Relaxed surfaces of Ti8Sn4ON3 (P-3m1)

Miller indices refer to the conventional cell with roughly a = 3.2 Å, c = 26.7 Å. A slab's termination, or an adsorbate's site, needn't be the most stable one. Unless it was free, the lattice is the bulk crystal's, which may come from another functional.

A (10-10) slab (12 N, 4 O, 16 Sn and 32 Ti atoms), relaxed in r2SCAN:
64
Lattice="3.1608 0 0 0 26.7708 0 0 0 26.5617" pbc="T T F"
Sn 1.58 10.047 7.313
Sn 1.58 23.454 7.327
Ti 0 7.855 8.532
Ti 0 12.228 8.549
Ti 0 25.595 8.52
Ti 0 21.275 8.558
O 1.58 26.752 9.132
N 1.58 6.739 9.212
N 1.58 13.342 9.236
N 1.58 20.154 9.23
Ti 0 5.716 10.13
Ti 0 0.935 10.195
Sn 0 10.037 10.213
Ti 0 14.366 10.153
Ti 0 19.134 10.152
Sn 0 23.462 10.242
Sn 1.58 3.324 10.494
Sn 1.58 16.748 10.575
Ti 1.58 7.797 11.104
Ti 1.58 12.273 11.121
Ti 1.58 21.205 11.122
Ti 1.58 25.706 11.087
N 0 6.701 11.953
N 0 13.373 11.972
N 0 20.112 11.98
O 0 26.734 12.055
Ti 1.58 1.176 12.759
Ti 1.58 5.598 12.787
Ti 1.58 14.478 12.807
Ti 1.58 19.011 12.816
Sn 1.58 10.028 13.026
Sn 1.58 23.419 13.041
Sn 0 3.351 13.521
Sn 0 16.742 13.535
Ti 0 7.76 13.746
Ti 0 12.292 13.755
Ti 0 21.173 13.775
Ti 0 25.595 13.803
O 1.58 0.037 14.506
N 1.58 6.658 14.582
N 1.58 13.398 14.59
N 1.58 20.07 14.608
Ti 0 5.566 15.44
Ti 0 14.498 15.44
Ti 0 1.065 15.475
Ti 0 18.974 15.458
Sn 0 10.023 15.987
Sn 0 23.446 16.067
Sn 1.58 3.308 16.32
Sn 1.58 16.734 16.349
Ti 1.58 7.637 16.41
Ti 1.58 12.404 16.408
Ti 1.58 21.055 16.431
Ti 1.58 25.836 16.367
N 0 6.617 17.332
N 0 13.428 17.326
N 0 20.031 17.349
O 0 0.019 17.43
Ti 1.58 1.175 18.042
Ti 1.58 5.496 18.004
Ti 1.58 14.543 18.012
Ti 1.58 18.915 18.03
Sn 0 3.316 19.235
Sn 0 16.724 19.248

A (10-10) slab (18 N, 6 O, 24 Sn and 48 Ti atoms), relaxed in r2SCAN:
96
Lattice="3.1608 0 0 0 26.7708 0 0 0 32.0364" pbc="T T F"
Sn 1.58 23.353 7.214
Sn 1.58 9.99 7.397
Ti 0 25.569 8.332
Ti 0 21.184 8.514
Ti 0 7.778 8.632
Ti 0 12.197 8.64
O 1.58 26.746 8.898
N 1.58 20.098 9.226
N 1.58 6.665 9.311
N 1.58 13.311 9.318
Ti 0 0.9 9.98
Sn 0 23.441 10.074
Ti 0 5.632 10.217
Ti 0 14.343 10.231
Ti 0 19.106 10.181
Sn 0 9.984 10.259
Sn 1.58 3.247 10.59
Sn 1.58 16.726 10.621
Ti 1.58 25.741 10.863
Ti 1.58 21.208 11.103
Ti 1.58 7.715 11.215
Ti 1.58 12.248 11.218
O 0 0.001 11.818
N 0 20.114 11.985
N 0 6.59 12.053
N 0 13.378 12.056
Ti 1.58 1.031 12.769
Sn 1.58 23.522 12.82
Ti 1.58 5.494 12.905
Ti 1.58 14.485 12.904
Ti 1.58 19.033 12.86
Sn 1.58 9.979 12.989
Sn 0 3.239 13.629
Sn 0 16.765 13.583
Ti 0 21.236 13.744
Ti 0 25.784 13.672
Ti 0 7.674 13.845
Ti 0 12.28 13.832
O 1.58 0.001 14.618
N 1.58 20.147 14.636
N 1.58 6.569 14.712
N 1.58 13.402 14.689
Ti 0 0.987 15.541
Ti 0 19.077 15.546
Ti 0 5.505 15.62
Ti 0 14.493 15.58
Sn 0 23.534 15.58
Sn 0 9.982 15.69
Sn 1.58 16.789 16.347
Ti 1.58 21.266 16.417
Sn 1.58 3.236 16.456
Ti 1.58 7.694 16.49
Ti 1.58 12.278 16.456
Ti 1.58 25.784 16.495
N 0 13.368 17.347
N 0 20.202 17.324
O 0 -0.001 17.419
N 0 6.623 17.401
Ti 1.58 14.491 18.204
Ti 1.58 19.096 18.191
Ti 1.58 5.535 18.292
Ti 1.58 0.987 18.364
Sn 1.58 23.531 18.408
Sn 1.58 10.006 18.454
Sn 0 16.792 19.047
Ti 0 12.286 19.132
Ti 0 21.276 19.131
Sn 0 3.249 19.216
Ti 0 7.738 19.176
Ti 0 25.74 19.267
N 1.58 13.393 19.981
N 1.58 20.18 19.983
N 1.58 6.657 20.051
O 1.58 -0.001 20.219
Ti 0 14.523 20.819
Ti 0 19.055 20.821
Ti 0 5.563 20.934
Ti 0 1.03 21.173
Sn 0 10.045 21.416
Sn 0 23.524 21.447
Ti 1.58 12.428 21.805
Sn 1.58 16.787 21.777
Ti 1.58 21.139 21.819
Ti 1.58 7.664 21.855
Sn 1.58 3.33 21.962
Ti 1.58 25.87 22.056
N 0 13.46 22.718
N 0 20.105 22.725
N 0 6.672 22.811
O 0 0.024 23.139
Ti 1.58 14.574 23.396
Ti 1.58 18.992 23.405
Ti 1.58 5.587 23.522
Ti 1.58 1.202 23.704
Sn 0 16.781 24.639
Sn 0 3.418 24.822

A (0001) slab (6 N, 2 O, 8 Sn and 16 Ti atoms), relaxed in r2SCAN:
32
Lattice="3.1608 0 0 0 5.4746 0 0 0 41.4708" pbc="T T F"
O 0 0.034 7.533
Ti 1.58 4.677 8.312
Ti 0 1.733 8.474
Sn 0 3.638 10.626
Sn 1.58 0.886 10.693
Ti 0 1.828 12.988
Ti 1.58 4.558 12.987
N 0 0.001 14.029
N 1.58 2.735 14.035
Ti 1.58 0.91 15.079
Ti 0 3.65 15.077
Sn 0 1.826 17.384
Sn 1.58 4.561 17.384
Ti 1.58 0.912 19.688
Ti 0 3.649 19.689
N 0 0 20.736
N 1.58 2.737 20.735
Ti 0 1.826 21.782
Ti 1.58 4.562 21.782
Sn 1.58 0.912 24.087
Sn 0 3.651 24.087
Ti 0 1.827 26.392
Ti 1.58 4.562 26.394
N 0 0.003 27.436
N 1.58 2.736 27.442
Ti 1.58 0.909 28.482
Ti 0 3.654 28.483
Sn 0 1.851 30.778
Sn 1.58 4.574 30.845
Ti 1.58 1.005 32.997
Ti 0 3.535 33.158
O 1.58 2.703 33.938

A (01-16) slab (15 N, 5 O, 20 Sn and 40 Ti atoms), relaxed in r2SCAN:
80
Lattice="3.1608 0 0 0 31.4073 0 0 0 26.3723" pbc="T T F"
N 0 17.573 7.655
Sn 0 29.563 8.006
Sn 1.58 13.905 8.063
Sn 1.58 6.31 8.225
Ti 1.58 3.509 8.415
Sn 0 22.044 8.363
Ti 1.58 16.902 8.513
Ti 0 8.89 8.569
N 1.58 10.2 8.594
Ti 0 19.244 8.572
O 0 25.896 8.621
Ti 0 1.225 8.689
Ti 1.58 24.579 8.721
Ti 0 11.551 8.874
Ti 1.58 27.281 8.984
N 0 3.025 9.656
N 1.58 18.691 9.744
Sn 1.58 30.955 10.43
Sn 0 15.246 10.504
Ti 0 4.835 10.615
Ti 1.58 10.111 10.766
Ti 1.58 20.528 10.799
Ti 0 25.787 10.846
N 0 11.524 10.933
Ti 1.58 2.488 10.965
Sn 0 7.62 10.985
O 1.58 27.249 11.021
Ti 1.58 12.908 11.12
Ti 0 18.194 11.071
Sn 1.58 23.309 11.115
Ti 0 28.704 11.087
N 1.58 4.337 11.949
N 0 20.014 12.093
Sn 0 0.964 12.867
Ti 1.58 6.152 12.955
Ti 0 11.427 13.015
Sn 1.58 16.652 12.952
Ti 0 21.833 13.105
Ti 1.58 27.071 13.123
N 1.58 12.841 13.186
O 0 28.544 13.186
Ti 1.58 30.018 13.249
Ti 0 3.848 13.267
Sn 1.58 9.03 13.421
Ti 0 14.255 13.357
Ti 1.58 19.53 13.418
Sn 0 24.717 13.505
N 0 5.667 14.279
N 1.58 21.344 14.423
Sn 1.58 2.372 15.257
Ti 0 7.488 15.301
Ti 1.58 12.774 15.253
Ti 0 28.385 15.285
N 0 14.158 15.439
Sn 0 18.062 15.387
Ti 1.58 23.194 15.407
O 1.58 29.84 15.352
Ti 0 31.302 15.527
Ti 1.58 5.153 15.573
Ti 1.58 15.57 15.606
Ti 0 20.846 15.758
Sn 0 10.435 15.869
Sn 1.58 26.134 15.943
N 1.58 6.99 16.628
N 0 22.657 16.716
Ti 1.58 29.808 17.389
Ti 0 14.131 17.498
Ti 1.58 1.102 17.651
Ti 0 24.457 17.683
Ti 0 6.438 17.8
N 1.58 15.482 17.779
Ti 0 16.792 17.803
O 0 31.192 17.752
Ti 1.58 8.78 17.859
Sn 0 3.638 18.009
Ti 1.58 22.173 17.957
Sn 1.58 19.371 18.148
Sn 1.58 11.776 18.309
Sn 0 27.526 18.367
N 0 8.108 18.718

A (01-14) slab (15 N, 5 O, 20 Sn and 40 Ti atoms), relaxed in r2SCAN:
80
Lattice="3.1608 0 0 0 28.9234 0 0 0 27.3236" pbc="T T F"
Ti 0 6.177 7.631
Sn 0 8.894 7.651
Ti 0 20.656 7.729
Sn 0 23.374 7.781
Ti 1.58 11.291 8.467
N 1.58 5.363 8.556
Ti 1.58 25.741 8.595
Sn 0 1.772 8.678
N 0 12.573 8.707
N 1.58 19.837 8.653
O 0 27.038 8.731
Sn 0 16.292 8.76
Ti 1.58 13.859 9.194
Ti 1.58 28.336 9.317
Ti 0 4.669 9.754
Ti 0 19.129 9.841
Ti 1.58 7.044 9.891
Ti 1.58 21.508 9.992
Sn 1.58 9.698 10.674
Ti 0 12.17 10.844
Sn 1.58 24.159 10.79
Ti 0 26.618 10.92
N 0 6.291 11.101
N 1.58 13.521 11.226
N 0 20.732 11.196
Sn 1.58 2.801 11.297
O 1.58 28.001 11.335
Sn 1.58 17.231 11.386
Ti 0 0.488 11.612
Ti 0 14.85 11.629
Ti 1.58 5.616 12.319
Ti 0 7.934 12.393
Ti 1.58 20.049 12.413
Ti 0 22.366 12.488
Sn 0 10.685 13.301
Ti 1.58 13.102 13.267
Sn 0 25.121 13.383
Ti 1.58 27.489 13.379
N 1.58 7.245 13.614
O 0 0 13.662
N 0 14.462 13.662
N 1.58 21.678 13.71
Ti 1.58 1.435 13.945
Sn 0 3.802 13.941
Sn 0 18.238 14.022
Ti 1.58 15.822 14.057
Ti 0 6.558 14.835
Ti 1.58 8.874 14.91
Ti 0 20.989 14.931
Ti 1.58 23.307 15.005
Ti 0 14.073 15.695
Ti 0 28.435 15.711
Sn 1.58 11.692 15.938
O 1.58 0.922 15.989
Sn 1.58 26.123 16.026
N 0 8.191 16.127
N 1.58 15.402 16.098
N 0 22.632 16.223
Ti 0 2.306 16.404
Sn 1.58 4.765 16.533
Ti 0 16.753 16.479
Sn 1.58 19.226 16.649
Ti 1.58 7.416 17.332
Ti 1.58 21.879 17.432
Ti 0 9.795 17.482
Ti 0 24.254 17.57
Ti 1.58 0.587 18.007
Ti 1.58 15.064 18.129
O 0 1.886 18.593
Sn 0 12.631 18.564
N 0 16.35 18.616
Sn 0 27.151 18.646
Ti 1.58 3.183 18.728
N 1.58 9.086 18.67
N 1.58 23.561 18.768
Ti 1.58 17.633 18.856
Sn 0 5.549 19.542
Ti 0 8.267 19.595
Sn 0 20.029 19.672
Ti 0 22.746 19.693

A (10-17) slab (15 N, 5 O, 20 Sn and 40 Ti atoms), relaxed in r2SCAN with the first 29 atoms held:
80
Lattice="3.1608 0 0 1.5804 32.9215 0 0 0 25.7441" pbc="T T F"
Ti 3.161 9.609 10.926
Ti 1.58 17.717 11.118
N 3.161 16.332 11.249
Ti 1.58 14.95 11.382
Ti 3.161 23.019 11.547
Sn 3.161 20.12 11.716
N 3.161 7.698 11.802
Sn 1.58 28.198 11.887
Ti 1.58 25.299 12.057
Ti 1.58 0.447 12.222
N 1.58 31.986 12.355
Ti 3.161 30.601 12.485
Ti 3.161 5.787 12.678
Sn 3.161 2.85 12.82
O 1.58 23.362 12.915
Sn 1.58 10.953 13.01
Ti 1.58 8.016 13.151
Ti 3.161 16.124 13.344
N 1.58 14.738 13.475
Ti 3.161 13.356 13.608
Ti 1.58 21.425 13.773
Sn 1.58 18.527 13.942
N 1.58 6.105 14.028
Sn 3.161 26.604 14.113
Ti 3.161 23.706 14.283
Ti 1.58 31.775 14.448
N 3.161 30.393 14.581
Ti 1.58 29.007 14.711
Ti 1.58 4.194 14.904
Sn 1.58 31.21 7.165
N 3.161 10.534 7.594
N 3.161 2.054 7.928
Sn 3.161 5.983 7.912
Ti 1.58 3.371 8.027
Ti 1.58 28.094 7.954
Ti 1.58 0.68 8.112
Sn 1.58 14.156 8.288
Ti 3.161 8.782 8.356
Ti 1.58 11.124 8.508
O 1.58 26.259 8.53
N 1.58 17.88 8.989
Ti 3.161 19.193 9.117
Sn 1.58 21.789 9.093
Ti 3.161 16.5 9.178
Ti 1.58 24.533 9.468
N 1.58 9.222 9.571
Sn 3.161 29.842 9.576
Ti 3.161 26.935 9.813
Ti 3.161 1.987 10.096
N 1.58 0.565 10.161
Ti 1.58 32.105 10.272
Sn 1.58 4.485 10.538
Ti 1.58 7.3 10.471
Sn 3.161 12.608 10.66
O 3.161 24.943 10.665
Sn 1.58 1.186 15.151
O 3.161 21.783 15.165
Sn 3.161 9.328 15.288
Ti 3.161 6.513 15.395
Ti 1.58 14.626 15.557
Ti 1.58 11.815 15.731
N 3.161 13.242 15.665
Ti 3.161 19.792 16.016
N 3.161 4.636 16.229
Sn 3.161 16.886 16.252
Ti 1.58 22.195 16.362
Sn 1.58 24.941 16.734
Ti 3.161 27.544 16.713
Ti 3.161 30.238 16.654
N 1.58 28.859 16.842
Ti 3.161 2.752 17.046
O 1.58 20.469 17.299
Ti 1.58 5.028 17.499
Sn 1.58 32.62 17.531
Ti 3.161 13.139 17.714
Ti 3.161 10.448 17.799
Sn 1.58 7.816 17.919
N 1.58 11.765 17.899
Ti 1.58 18.634 17.876
Sn 1.58 15.526 18.663

A (10-14) slab (15 N, 5 O, 20 Sn and 40 Ti atoms), relaxed in r2SCAN:
80
Lattice="3.1608 0 0 0 28.9234 0 0 0 27.398" pbc="T T F"
Ti 1.58 0.346 7.712
Sn 0 9.843 7.721
Ti 0 12.555 7.752
Sn 0 24.206 8.105
Ti 1.58 7.44 8.47
Sn 0 2.528 8.562
Ti 1.58 21.785 8.6
N 0 6.164 8.668
N 1.58 13.323 8.714
O 1.58 27.635 8.654
Sn 0 16.816 8.871
N 0 20.504 8.867
Ti 1.58 4.874 9.13
Ti 1.58 19.221 9.354
Ti 0 28.544 9.739
Ti 1.58 26.03 9.767
Ti 0 13.998 9.916
Ti 1.58 11.612 9.999
Sn 1.58 8.942 10.731
Ti 0 6.448 10.825
Sn 1.58 23.389 10.853
O 0 26.762 10.945
Ti 0 20.944 11
N 1.58 5.083 11.175
N 0 12.35 11.223
Sn 1.58 1.353 11.308
N 1.58 19.581 11.375
Sn 1.58 15.868 11.489
Ti 0 3.734 11.555
Ti 0 18.244 11.769
Ti 1.58 27.379 12.205
Ti 1.58 13.017 12.448
Ti 0 25.215 12.447
Ti 0 10.674 12.469
Ti 1.58 5.455 13.22
Sn 0 7.888 13.312
Ti 1.58 19.999 13.409
Sn 0 22.443 13.507
N 0 4.088 13.597
N 1.58 11.353 13.699
O 1.58 25.815 13.699
N 0 18.618 13.801
Sn 0 0.262 13.891
Ti 1.58 2.707 13.989
Sn 0 14.818 14.086
Ti 1.58 17.251 14.178
Ti 1.58 9.689 14.95
Ti 0 12.032 14.929
Ti 0 26.414 14.951
Ti 1.58 24.251 15.193
Ti 0 4.462 15.629
Ti 0 18.972 15.843
Sn 1.58 6.837 15.908
N 1.58 3.125 16.023
Sn 1.58 21.353 16.09
N 0 10.356 16.175
N 1.58 17.623 16.223
Ti 0 1.762 16.398
O 0 24.867 16.453
Sn 1.58 28.241 16.545
Ti 0 16.258 16.573
Sn 1.58 13.764 16.667
Ti 1.58 11.094 17.399
Ti 0 8.708 17.481
Ti 1.58 25.599 17.631
Ti 0 23.085 17.659
Ti 1.58 3.485 18.044
Ti 1.58 17.832 18.268
N 0 2.202 18.531
Sn 0 5.89 18.527
N 1.58 9.383 18.684
N 0 16.542 18.73
O 1.58 23.994 18.744
Ti 1.58 0.921 18.798
Sn 0 20.178 18.836
Ti 1.58 15.265 18.928
Sn 0 27.423 19.293
Ti 0 10.151 19.646
Sn 0 12.863 19.677
Ti 1.58 22.36 19.686

A (10-16) slab (15 N, 5 O, 20 Sn and 40 Ti atoms), relaxed in r2SCAN with the first 30 atoms held:
80
Lattice="3.1608 0 0 0 31.4073 0 0 0 26.3661" pbc="T T F"
Sn 1.58 5.214 11.042
Ti 0 10.391 11.007
Ti 1.58 26.121 11.024
Ti 0 0.032 11.075
Ti 1.58 15.75 11.083
Sn 0 20.931 11.051
N 0 8.546 12.016
O 1.58 24.25 12.016
Ti 1.58 1.343 12.949
Ti 0 6.702 13.026
Sn 1.58 11.879 12.991
Ti 0 17.061 12.958
Ti 1.58 22.379 13.009
Sn 0 27.569 12.982
N 1.58 15.688 13.186
N 0 31.381 13.18
Ti 1.58 8.959 13.34
Sn 0 3.782 13.376
Ti 0 14.319 13.417
Sn 1.58 19.5 13.384
Ti 0 24.69 13.357
Ti 1.58 30.008 13.408
N 1.58 7.115 14.35
O 0 22.819 14.35
Sn 0 10.448 15.324
Ti 1.58 15.629 15.291
Ti 0 20.947 15.343
Sn 1.58 26.138 15.315
Ti 0 31.319 15.283
Ti 1.58 5.271 15.359
N 0 11.076 7.617
Sn 1.58 14.718 8.06
Sn 0 30.337 8.077
Sn 1.58 22.298 8.214
Sn 0 6.581 8.28
N 0 2.717 8.544
Ti 0 9.388 8.507
Ti 1.58 11.73 8.487
Ti 1.58 4.029 8.555
N 1.58 18.447 8.558
Ti 0 19.757 8.57
Ti 1.58 25.03 8.574
Ti 1.58 1.361 8.805
Ti 0 17.091 8.825
Ti 0 27.388 8.827
N 1.58 9.904 9.69
O 0 25.501 9.781
Sn 0 13.358 10.533
Sn 1.58 29.066 10.566
Ti 0 2.755 10.711
Ti 1.58 8.042 10.72
Ti 1.58 18.47 10.723
Ti 0 23.613 10.662
N 1.58 1.365 10.874
N 0 17.081 10.889
N 0 14.297 15.492
N 1.58 29.98 15.484
Ti 0 7.626 15.683
Ti 1.58 12.901 15.653
Ti 1.58 23.403 15.704
Ti 0 28.592 15.653
Sn 1.58 2.289 15.815
Sn 0 18.015 15.832
N 0 5.808 16.646
O 1.58 21.482 16.63
Ti 1.58 29.963 17.549
Ti 0 3.979 17.59
Ti 0 14.297 17.56
Ti 0 11.628 17.81
N 1.58 12.937 17.819
Ti 1.58 19.639 17.751
Ti 0 21.988 17.778
Ti 1.58 27.294 17.811
N 0 28.607 17.821
Ti 1.58 6.269 17.89
Sn 1.58 9.064 18.093
Sn 0 24.735 18.092
Sn 0 0.979 18.295
Sn 1.58 16.675 18.33
O 0 20.199 18.691

A (10-15) slab (15 N, 5 O, 20 Sn and 40 Ti atoms), relaxed in r2SCAN with the first 29 atoms held:
80
Lattice="3.1608 0 0 1.5804 30.0665 0 0 0 27.0244" pbc="T T F"
Ti 3.161 17.987 11.353
Sn 1.58 20.453 11.588
N 1.58 16.636 11.687
Sn 1.58 12.824 11.787
Ti 3.161 15.289 12.023
Ti 3.161 7.666 12.225
O 3.161 23.836 12.294
Ti 1.58 9.94 12.363
Ti 1.58 2.317 12.564
Sn 3.161 4.782 12.8
N 3.161 0.97 12.9
Sn 1.58 27.22 12.999
Ti 3.161 29.685 13.234
Ti 3.161 22.048 13.429
N 1.58 8.18 13.512
Ti 1.58 24.379 13.596
Ti 1.58 16.741 13.79
Sn 3.161 19.206 14.026
N 3.161 15.39 14.124
Sn 3.161 11.578 14.225
Ti 1.58 14.043 14.46
Ti 1.58 6.42 14.662
O 1.58 22.59 14.731
Ti 3.161 8.694 14.8
Ti 3.161 1.071 15.001
Sn 1.58 3.536 15.237
N 3.161 29.79 15.337
Sn 3.161 25.974 15.436
Ti 1.58 28.439 15.671
Sn 3.161 7.098 7.421
Ti 3.161 9.822 7.678
Sn 1.58 29.555 7.89
Ti 1.58 4.591 7.98
N 3.161 3.278 8.088
Ti 1.58 1.95 8.458
Sn 3.161 21.621 8.647
N 1.58 10.56 8.68
Ti 3.161 24.358 8.828
Ti 1.58 26.706 8.885
Sn 3.161 14.047 9.148
N 3.161 17.805 9.228
Ti 1.58 19.118 9.157
Ti 1.58 16.475 9.621
Ti 1.58 8.753 9.824
Ti 3.161 11.157 9.928
O 1.58 24.919 10.006
Ti 3.161 3.515 10.242
Sn 1.58 6.024 10.314
N 1.58 2.124 10.505
Sn 3.161 28.502 10.471
Ti 3.161 0.776 10.825
Ti 1.58 23.092 11.001
N 3.161 9.404 11.096
Ti 3.161 25.672 11.192
Ti 1.58 20.808 15.809
N 3.161 6.953 15.928
Ti 3.161 23.287 16.034
Ti 3.161 15.587 16.203
N 1.58 14.241 16.522
Sn 1.58 17.958 16.58
Sn 1.58 10.333 16.708
Ti 3.161 12.845 16.781
Ti 3.161 5.198 17.095
O 3.161 21.435 17.077
Ti 1.58 7.603 17.2
Ti 3.161 29.932 17.406
N 1.58 28.599 17.801
Sn 3.161 2.3 17.881
Ti 3.161 27.287 17.878
Ti 1.58 22.028 18.189
N 1.58 5.795 18.344
Sn 1.58 24.773 18.324
Ti 3.161 19.708 18.361
Ti 1.58 14.399 18.57
N 3.161 13.065 18.936
Ti 1.58 11.756 19.044
Sn 3.161 16.816 19.172
Ti 3.161 6.532 19.347
O 1.58 20.327 19.254
Sn 3.161 9.254 19.606
